Relaxed structures from a DFT study of rutile TiO2; (001) film strained 25% of the way to the lattice of SnO2

They can include metastable forms, forms that only their symmetry keeps from distorting, and reference structures, such as a clean host or a free molecule. Many lattices were held, and may come from another functional. Learned potentials proposed many of the starting structures, and made any amorphous part.

A crystal, started in the rutile structure (TiO2), relaxed in PBEsol while clamped as a (001) film:
{"group": "P4_2nm", "cell": {"a": 4.637, "c": 2.923}, "sites": [["O", "4c", 0.1952, 0.8048, 0.4919], ["Ti", "2a", 0, 0, 0.009]]}

A crystal, started in the rutile structure (TiO2), relaxed in PBEsol while clamped as a (001) film:
{"group": "Imma", "cell": {"a": 6.558, "b": 11.69, "c": 6.558}, "sites": [["O", "8f", 0.1951, 0, 0], ["O", "8h", 0, 0.1246, 0.3048], ["O", "8h", 0, 0.1251, 0.6945], ["O", "8i", 0.195, 0.25, 0.0002], ["Ti", "4b", 0, 0, 0.5], ["Ti", "4e", 0, 0.25, 0.4873], ["Ti", "8h", 0, 0.125, 0.9897]]}

A crystal, started in the rutile structure (TiO2), relaxed in PBEsol while clamped as a (001) film:
{"group": "I2_12_12_1", "cell": {"a": 6.558, "b": 6.558, "c": 11.698}, "sites": [["O", "4b", 0.25, 0.3049, 0.5], ["O", "4b", 0.25, 0.3058, 0], ["O", "8d", 0.0548, 0, 0.1246], ["O", "8d", 0.0555, 0.0002, 0.6251], ["O", "8d", 0.2499, 0.305, 0.2496], ["Ti", "4a", 0.2366, 0, 0.25], ["Ti", "4b", 0.25, 0.0148, 0], ["Ti", "8d", 0.2391, 0.4907, 0.6252]]}

A crystal, started in the rutile structure (TiO2), relaxed in r2SCAN+rVV10 while clamped as a (001) film:
{"group": "I2_12_12_1", "cell": {"a": 6.54, "b": 6.54, "c": 11.743}, "sites": [["O", "4b", 0.25, 0.3046, 0.5], ["O", "4b", 0.25, 0.3052, 0], ["O", "8d", 0.0546, 0, 0.1248], ["O", "8d", 0.0551, 0.0001, 0.625], ["O", "8d", 0.25, 0.3048, 0.7501], ["Ti", "4a", 0.2413, 0, 0.25], ["Ti", "4b", 0.25, 0.0094, 0], ["Ti", "8d", 0.2432, 0.494, 0.6251]]}

A crystal, started in the rutile structure (TiO2), relaxed in LDA while clamped as a (001) film:
{"group": "P4_2/mnm", "cell": {"a": 4.595, "c": 2.902}, "sites": [["O", "4g", 0.1956, 0.8044, 0], ["Ti", "2b", 0, 0, 0.5]]}
